Relaxed structures: P-62m Pt2Ge(10-10) on I4/mcm W5Si3(110)

4 cells of Pt2Ge(10-10) on 3 of W5Si3(110), with [1-21-6] along [1-13]; the film is strained by +4.1% and +1.1% in the plane and −4.0% along its normal. The learned potential PET-MAD placed the film on the substrate, for up to three pairs of terminations. DFT then relaxed up to 6 Å on each side of the interface, with the rest of the substrate held and the rest of the film rigid, and the same atoms of each slab alone.

The interface (24 Ge, 48 Pt, 36 Si and 60 W atoms), relaxed in r2SCAN+rVV10:
168
Lattice="7.388 6.785 0 -7.388 6.785 0 0 0 38.4" pbc="T T F"
Si -6.163 6.789 7.275
Si -3.702 6.787 7.279
Si -1.237 6.789 7.275
Si 1.223 6.787 7.279
Si 3.688 6.789 7.275
Si 6.149 6.787 7.279
W -0.001 2.027 8.389
Si -2.469 3.394 8.374
Si 2.456 3.394 8.374
W -4.929 4.763 8.39
W -0.004 4.763 8.39
W 4.921 4.763 8.39
W -2.463 8.812 8.389
W 2.462 8.812 8.389
Si -0.007 10.179 8.374
W -2.464 5.738 9.336
W 2.461 5.738 9.336
W -4.926 7.832 9.334
W -0.001 7.832 9.334
W 4.924 7.832 9.334
W -0.001 12.523 9.336
Si -0.002 1.097 10.718
Si -4.926 5.688 10.718
Si 0 5.688 10.718
Si 4.925 5.688 10.718
Si -2.465 7.881 10.718
Si 2.461 7.881 10.718
W -3.695 3.392 10.765
W -1.231 3.393 10.761
W 1.23 3.392 10.765
W 3.695 3.393 10.761
W -1.232 10.177 10.765
W 1.232 10.178 10.761
W -2.46 5.785 12.083
W 2.466 5.785 12.083
W -4.926 7.784 12.084
W 0 7.784 12.084
W 4.925 7.784 12.084
W 0.003 12.57 12.083
Si -2.463 3.392 13.002
Si 2.463 3.393 13.002
Si 0 10.178 13.002
W 0 2.029 13.114
W -4.925 4.756 13.114
W 0 4.756 13.114
W 4.925 4.756 13.114
W -2.463 8.814 13.114
W 2.463 8.814 13.114
Si -6.157 6.785 14.118
Si -3.694 6.785 14.118
Si -1.231 6.785 14.118
Si 1.231 6.785 14.118
Si 3.694 6.785 14.118
Si 6.157 6.785 14.118
W -2.454 4.753 15.118
W 2.462 4.76 15.143
W -4.937 8.822 15.119
W 0.001 8.82 15.137
W 4.93 8.821 15.126
Si 0.013 3.401 15.232
Si -2.436 10.18 15.227
Si 2.427 10.184 15.233
W -0.001 11.545 15.152
W -0.013 1.005 16.137
W -2.458 7.798 16.14
W -4.92 5.781 16.155
W 0.01 5.788 16.157
W 4.93 5.777 16.155
W 2.474 7.796 16.153
W -3.685 3.405 17.463
W -1.221 3.407 17.504
W 1.222 3.394 17.537
W 3.704 3.411 17.474
Si -2.489 5.702 17.483
Si 2.452 5.71 17.526
Si -4.921 7.883 17.468
Si 0.053 7.88 17.516
Si 4.894 7.883 17.516
W -1.236 10.182 17.55
Si 0.029 12.477 17.524
W 1.238 10.17 17.562
W -0.082 1.066 18.828
W 4.936 5.75 18.898
W -4.927 5.833 18.945
W -0.028 5.767 18.905
W -2.476 7.818 18.887
W 2.565 7.803 18.941
W -4.851 8.786 19.749
W 2.494 4.719 19.808
W -2.406 4.77 19.779
W -0.176 8.832 19.804
W 4.992 8.843 19.841
Si 2.644 10.235 19.818
W 0.028 11.494 19.823
Si -0.033 3.391 19.975
Si -2.566 10.155 19.964
Pt 1.184 6.972 21.057
Pt -6.36 7.061 21.163
Pt -3.571 6.814 21.319
Pt 3.887 6.84 21.278
Ge -1.122 6.181 21.528
Ge 6.14 6.112 21.6
Pt 1.407 2.978 21.845
Pt 1.564 9.65 21.815
Pt -1.308 10.264 22.003
Pt -1.683 3.409 22.055
Ge -5.268 5.175 22.158
Ge 2.187 5.18 22.402
Ge 3.755 9.436 23.432
Pt -1.836 7.497 23.541
Ge -3.419 9.422 23.515
Pt 4.218 5.116 23.625
Pt 0.078 5.23 23.637
Pt 5.527 7.647 23.562
Pt 2.125 7.482 23.675
Pt -5.22 7.676 23.671
Ge 0.099 9.023 23.708
Pt 0.16 12.281 23.725
Ge 0.046 2.472 23.765
Pt -3.509 5.215 23.816
Pt 2.041 3.608 25.12
Pt 1.933 10.38 25.088
Pt -1.68 3.618 25.178
Pt -1.471 10.404 25.155
Ge -5.318 6.066 25.522
Ge -1.595 6.077 25.539
Ge 5.713 6.114 25.534
Ge 2.099 6.014 25.573
Pt 3.868 8.35 25.846
Pt -3.441 8.366 25.878
Pt 0.226 1.494 25.968
Pt 0.236 8.276 26.011
Pt -3.481 4.977 27.014
Pt 0.213 4.977 27.014
Pt 3.907 4.977 27.014
Pt 0.213 11.762 27.014
Ge -1.59 2.588 27.346
Ge 2.104 2.588 27.346
Ge -1.59 9.373 27.346
Ge 2.104 9.373 27.346
Pt -5.336 7.027 27.767
Pt -1.643 7.027 27.767
Pt 2.051 7.027 27.767
Pt 5.745 7.027 27.767
Pt -1.644 4.181 29.067
Pt 2.05 4.181 29.067
Pt -1.644 10.966 29.067
Pt 2.05 10.966 29.067
Ge -3.486 6.055 29.333
Ge 0.207 6.055 29.333
Ge 3.901 6.055 29.333
Ge 0.207 12.84 29.333
Pt 0.205 1.842 29.518
Pt -3.489 8.627 29.518
Pt 0.205 8.627 29.518
Pt 3.899 8.627 29.518
Pt -5.335 6.766 30.81
Pt -1.641 6.766 30.81
Pt 2.053 6.766 30.81
Pt 5.747 6.766 30.81
Pt -3.49 4.31 31.144
Pt 0.204 4.31 31.144
Pt 3.898 4.31 31.144
Pt 0.204 11.095 31.144
Ge -1.642 2.558 31.162
Ge 2.052 2.558 31.162
Ge -1.642 9.343 31.162
Ge 2.052 9.343 31.162

The strained slab of P-62m Pt2Ge(10-10) alone (24 Ge and 48 Pt atoms), relaxed in r2SCAN+rVV10:
72
Lattice="7.388 6.785 0 -7.388 6.785 0 0 0 23.04" pbc="T T F"
Ge -5.149 5.557 6.797
Ge 2.239 5.553 6.797
Pt 0.655 0.661 6.908
Ge -1.455 6.156 6.862
Ge 5.928 6.157 6.862
Pt -3.568 7.442 6.913
Pt 0.66 7.444 6.909
Pt 3.815 7.444 6.913
Pt 2.253 3.091 7.038
Pt 2.252 9.88 7.039
Pt -1.472 3.776 7.402
Pt -1.473 10.562 7.404
Ge 0.415 2.792 8.634
Ge 0.414 9.576 8.634
Ge -3.335 9.577 8.668
Ge 4.052 9.578 8.668
Pt -3.409 5.38 8.789
Pt 0.472 5.377 8.767
Pt 3.976 5.381 8.787
Pt -1.457 7.901 8.753
Pt 5.929 7.902 8.752
Pt 0.475 12.16 8.76
Pt -5.156 7.752 9.088
Pt 2.231 7.753 9.091
Pt 2.216 3.688 10.254
Pt -1.464 3.874 10.323
Pt 2.216 10.475 10.255
Pt -1.464 10.662 10.323
Ge -1.482 6.302 10.6
Ge 5.91 6.303 10.6
Ge -5.18 6.074 10.716
Ge 2.209 6.073 10.716
Pt 0.337 1.704 11.023
Pt -3.262 8.5 11.029
Pt 0.337 8.491 11.025
Pt 4.125 8.499 11.03
Pt -3.328 5.123 12.139
Pt 0.366 5.123 12.139
Pt 4.06 5.123 12.139
Pt 0.366 11.908 12.139
Ge -1.437 2.734 12.472
Ge 2.257 2.735 12.472
Ge -1.437 9.52 12.472
Ge 2.257 9.52 12.472
Pt -5.183 7.173 12.893
Pt -1.489 7.173 12.893
Pt 2.205 7.173 12.893
Pt 5.899 7.173 12.893
Pt -1.491 4.327 14.193
Pt 2.203 4.327 14.193
Pt -1.491 11.112 14.193
Pt 2.203 11.112 14.193
Ge -3.333 6.201 14.459
Ge 0.361 6.201 14.459
Ge 4.055 6.201 14.459
Ge 0.361 12.986 14.459
Pt 0.358 1.988 14.644
Pt -3.336 8.773 14.644
Pt 0.358 8.773 14.644
Pt 4.052 8.773 14.644
Pt -5.182 6.912 15.935
Pt -1.488 6.912 15.935
Pt 2.206 6.912 15.935
Pt 5.9 6.912 15.935
Ge -1.488 2.704 16.288
Ge 2.205 2.704 16.288
Pt -3.337 4.456 16.27
Pt 0.357 4.456 16.27
Pt 4.051 4.456 16.27
Ge -1.488 9.489 16.288
Ge 2.205 9.489 16.288
Pt 0.357 11.241 16.27

The interface (24 Ge, 48 Pt, 36 Si and 60 W atoms), relaxed in r2SCAN+rVV10:
168
Lattice="7.388 6.785 0 -7.388 6.785 0 0 0 38.4" pbc="T T F"
Si -6.156 6.786 7.141
Si -1.23 6.786 7.141
Si 3.695 6.786 7.141
Si -2.458 3.392 8.088
Si 2.467 3.392 8.088
Si 0.005 10.177 8.088
W 0.03 2.014 8.196
W -4.96 4.77 8.197
W -0.035 4.77 8.197
W 4.89 4.77 8.197
W -2.433 8.799 8.196
W 2.493 8.799 8.196
W -2.555 5.763 9.081
W 2.37 5.763 9.081
W -4.829 7.807 9.079
W 0.096 7.807 9.079
W 5.022 7.807 9.079
W -0.092 12.548 9.081
Si 0.02 1.097 10.491
W -1.234 3.404 10.506
W 1.239 3.382 10.502
W 3.691 3.404 10.506
Si -4.94 5.69 10.49
Si -0.015 5.69 10.49
Si 4.91 5.69 10.49
Si -2.443 7.882 10.491
Si 2.482 7.882 10.491
W -1.224 10.167 10.502
W 1.228 10.189 10.506
W 3.702 10.167 10.502
W -2.46 5.783 11.833
W 2.466 5.783 11.833
W -4.926 7.787 11.832
W 0 7.787 11.832
W 4.925 7.787 11.832
W 0.003 12.568 11.833
Si -2.463 3.392 12.753
Si 2.463 3.393 12.753
Si 0 10.178 12.753
W 0 2.029 12.865
W -4.925 4.756 12.865
W 0 4.756 12.865
W 4.925 4.756 12.865
W -2.463 8.814 12.865
W 2.463 8.814 12.865
Si -6.157 6.785 13.869
Si -3.694 6.785 13.869
Si -1.231 6.785 13.869
Si 1.231 6.785 13.869
Si 3.694 6.785 13.869
Si 6.157 6.785 13.869
W -2.463 4.756 14.873
W 2.463 4.756 14.873
W -4.925 8.814 14.873
W 0 8.814 14.873
W 4.925 8.814 14.873
W 0 11.541 14.873
Si 0.005 3.401 14.984
Si -2.455 10.181 14.971
Si 2.483 10.171 14.962
W 0.001 1.023 15.921
W -4.908 5.774 15.909
W 0.025 5.785 15.931
W 4.928 5.785 15.923
W -2.44 7.794 15.91
W 2.46 7.792 15.924
Si -4.888 7.92 17.244
W -3.675 10.19 17.245
W -1.225 10.175 17.241
W 1.245 10.19 17.204
W 3.703 10.166 17.238
Si -0.008 12.475 17.221
W -1.209 3.377 17.263
W 1.239 3.384 17.264
Si -2.416 5.685 17.25
Si 2.471 5.69 17.266
Si 0.037 7.894 17.283
Si 4.93 7.892 17.282
W -4.918 5.843 18.598
W 0.065 0.941 18.698
W 0.03 5.757 18.68
W 4.919 5.808 18.677
W -2.395 7.8 18.678
W 2.478 7.78 18.7
W -2.473 4.669 19.536
Si 2.409 10.135 19.489
W 0.062 11.578 19.503
Si 0.08 3.421 19.602
W 2.567 4.705 19.565
W -4.905 8.763 19.609
W -0.034 8.817 19.616
W 4.941 8.813 19.628
Si -2.436 10.12 19.557
Si -3.643 6.743 20.676
Si 6.252 6.793 20.77
Si 1.253 6.961 20.851
Pt -1.305 6.595 20.979
Pt 3.631 6.875 21.143
Pt -4.933 4.83 21.278
Pt 0.059 1.947 21.448
Pt -2.12 11.46 21.454
Pt 0.868 4.801 21.755
Ge -1.537 3.956 21.923
Ge 3.569 9.268 21.902
Ge 3.032 3.543 21.959
Ge 0.192 10.833 22.014
Pt -4.702 7.967 22.304
Pt -0.077 8.439 22.381
Ge -2.42 7.368 23.413
Pt 1.882 9.924 23.531
Pt 2.983 5.416 23.688
Ge 4.733 7.237 23.718
Ge -6.375 7.1 23.818
Pt -2.535 9.865 23.754
Pt -0.818 12.231 23.812
Pt 1.077 2.989 23.941
Pt -0.825 5.465 23.851
Pt -4.218 5.605 23.866
Pt -2.589 3.053 23.997
Ge 1.217 7.142 23.951
Pt -0.758 1.319 25.288
Pt -4.353 8.148 25.285
Pt -0.767 8.173 25.254
Pt 2.983 8.167 25.362
Ge 3.025 3.818 25.61
Ge -0.727 10.593 25.648
Ge -0.672 3.809 25.659
Ge 2.963 10.689 25.68
Pt 4.792 5.995 26.029
Pt -6.262 6.012 26.06
Pt -2.55 6.047 26.102
Pt 1.108 6.019 26.12
Pt -2.588 2.699 27.148
Pt 1.106 2.699 27.148
Pt -2.588 9.484 27.148
Pt 1.106 9.484 27.148
Ge -4.391 7.096 27.481
Ge -0.697 7.096 27.481
Ge 2.997 7.096 27.481
Ge 6.691 7.096 27.481
Pt -4.443 4.749 27.902
Pt -0.749 4.749 27.902
Pt 2.945 4.749 27.902
Pt -0.749 11.534 27.902
Pt -0.751 1.904 29.201
Pt -4.445 8.689 29.201
Pt -0.751 8.689 29.201
Pt 2.943 8.689 29.201
Ge -2.593 3.777 29.468
Ge 1.101 3.777 29.468
Ge -2.593 10.562 29.468
Ge 1.101 10.562 29.468
Pt -6.29 6.35 29.653
Pt -2.596 6.35 29.653
Pt 1.098 6.35 29.653
Pt 4.792 6.35 29.653
Pt -4.442 4.489 30.944
Pt -0.748 4.489 30.944
Pt 2.946 4.489 30.944
Pt -0.748 11.274 30.944
Pt 1.097 2.032 31.279
Ge -4.443 7.065 31.297
Ge -0.749 7.065 31.297
Ge 2.945 7.065 31.297
Ge 6.639 7.065 31.297
Pt -2.597 8.817 31.279
Pt 1.097 8.817 31.279
Pt 4.791 8.817 31.279

The interface (24 Ge, 48 Pt, 36 Si and 60 W atoms), relaxed in r2SCAN+rVV10:
168
Lattice="7.388 6.785 0 -7.388 6.785 0 0 0 38.4" pbc="T T F"
Si -2.464 3.393 7.406
Si 2.461 3.393 7.406
Si -0.001 10.178 7.406
W 0.002 2.128 7.649
W -4.925 4.659 7.649
W 0.001 4.659 7.649
W 4.926 4.659 7.649
W -2.46 8.913 7.649
W 2.465 8.913 7.649
W -2.459 5.706 8.484
W 2.466 5.706 8.484
W -4.922 7.869 8.487
W 0.003 7.869 8.487
W 4.928 7.869 8.487
W 0.003 12.491 8.484
Si -0.001 1.072 9.867
W -3.681 3.391 9.853
W -1.239 3.394 9.851
W 1.244 3.392 9.853
W 3.686 3.394 9.851
Si -4.921 5.714 9.864
Si 0.004 5.714 9.864
Si 4.929 5.714 9.864
Si -2.463 7.857 9.867
Si 2.462 7.857 9.867
W -1.219 10.176 9.853
W 1.223 10.179 9.851
W -2.46 5.771 11.187
W 2.465 5.771 11.187
W -4.923 7.799 11.186
W 0.002 7.799 11.186
W 4.927 7.799 11.186
W 0.003 12.556 11.187
Si -2.463 3.392 12.131
Si 2.462 3.392 12.131
Si 0 10.177 12.131
W 0.001 2.033 12.226
W -4.925 4.754 12.225
W 0 4.754 12.225
W 4.926 4.754 12.225
W -2.462 8.818 12.226
W 2.463 8.818 12.226
Si -6.157 6.785 13.23
Si -3.694 6.785 13.23
Si -1.231 6.785 13.23
Si 1.231 6.785 13.23
Si 3.694 6.785 13.23
Si 6.157 6.785 13.23
W -2.463 4.756 14.234
W 2.463 4.756 14.234
W -4.925 8.814 14.234
W 0 8.814 14.234
W 4.925 8.814 14.234
W 0 11.541 14.234
Si 0 3.393 14.346
Si -2.463 10.178 14.346
Si 2.463 10.178 14.346
W 0.004 0.995 15.268
W -4.93 5.784 15.267
W -0.001 5.789 15.252
W 4.929 5.785 15.264
W -2.461 7.773 15.256
W 2.456 7.774 15.257
W -1.222 3.388 16.637
W 1.224 3.386 16.633
Si -2.49 5.671 16.632
Si 2.482 5.668 16.64
Si -4.927 7.883 16.616
Si 0 7.887 16.614
Si 4.934 7.897 16.609
W -3.69 10.165 16.609
W -1.232 10.187 16.59
W 1.23 10.19 16.598
W 3.685 10.171 16.627
Si -0.001 12.477 16.657
W 0.002 1.068 18.032
W 0 5.68 17.989
W -4.934 5.795 18.018
W 4.921 5.812 17.981
W -2.42 7.822 17.999
W 2.429 7.844 17.993
W 0 8.876 18.944
Si -2.428 10.152 18.908
W -2.431 4.684 18.98
W 2.448 4.673 18.995
W -4.869 8.794 18.957
W 4.876 8.8 18.957
Si 2.393 10.175 18.956
W -0.02 11.581 19.013
Si 0.015 3.365 19.12
Si 1.195 6.827 19.936
Si -3.595 6.721 20.003
Si -1.183 6.823 19.97
Si 3.601 6.786 20.016
Si -6.215 6.958 20.202
Si 6.199 6.97 20.192
Pt 5.03 4.865 20.744
Pt -5.195 4.849 20.878
Ge -3.185 3.32 21.307
Ge 3.172 3.387 21.415
Ge -0.169 10.37 21.362
Pt -2.056 5.514 21.676
Pt 1.94 5.522 21.681
Pt 0.055 7.97 21.745
Ge -0.046 3.805 21.751
Pt -4.557 7.83 21.764
Pt 4.597 7.756 21.877
Pt -0.006 1.212 22.134
Pt 2.372 9.591 22.943
Pt -2.109 9.662 22.865
Pt 0.667 11.674 23.3
Pt -1.899 3.234 23.548
Pt 3.931 5.336 23.529
Ge 6.118 6.366 23.506
Ge -1.929 7.286 23.491
Ge 2.013 7.26 23.524
Pt 1.793 3.167 23.615
Pt -3.905 5.48 23.672
Pt 0.001 5.572 23.66
Ge -5.664 7.316 23.881
Pt 3.877 8.169 24.947
Pt 0.032 8.316 24.936
Pt -0.22 1.502 25.044
Pt -3.656 8.323 25.017
Ge -3.762 3.799 25.396
Ge -0.074 3.941 25.412
Ge 3.681 3.922 25.423
Ge -0.027 10.688 25.399
Pt 5.532 6.068 25.845
Pt -1.852 6.215 25.796
Pt 1.865 6.219 25.797
Pt -5.578 6.026 25.885
Pt -1.879 2.829 26.883
Pt 1.815 2.829 26.883
Pt -1.879 9.614 26.883
Pt 1.815 9.614 26.883
Ge 0.012 0.441 27.216
Ge -3.682 7.226 27.216
Ge 0.012 7.226 27.216
Ge 3.706 7.226 27.216
Pt -3.734 4.879 27.637
Pt -0.04 4.879 27.637
Pt 3.654 4.879 27.637
Pt -0.041 11.664 27.637
Pt -0.042 2.033 28.936
Pt -3.736 8.818 28.936
Pt -0.042 8.818 28.936
Pt 3.652 8.818 28.936
Ge -1.885 3.907 29.203
Ge 1.81 3.907 29.203
Ge -1.884 10.692 29.203
Ge 1.809 10.692 29.203
Pt -5.581 6.48 29.388
Pt -1.887 6.48 29.388
Pt 1.807 6.48 29.388
Pt 5.501 6.48 29.388
Pt -3.733 4.618 30.679
Pt -0.039 4.618 30.679
Pt 3.655 4.618 30.679
Pt -0.039 11.403 30.679
Ge -0.04 0.41 31.032
Pt -1.888 2.162 31.013
Pt 1.806 2.162 31.013
Ge -3.734 7.195 31.032
Ge -0.04 7.195 31.032
Ge 3.654 7.195 31.032
Pt -1.888 8.947 31.013
Pt 1.806 8.947 31.013
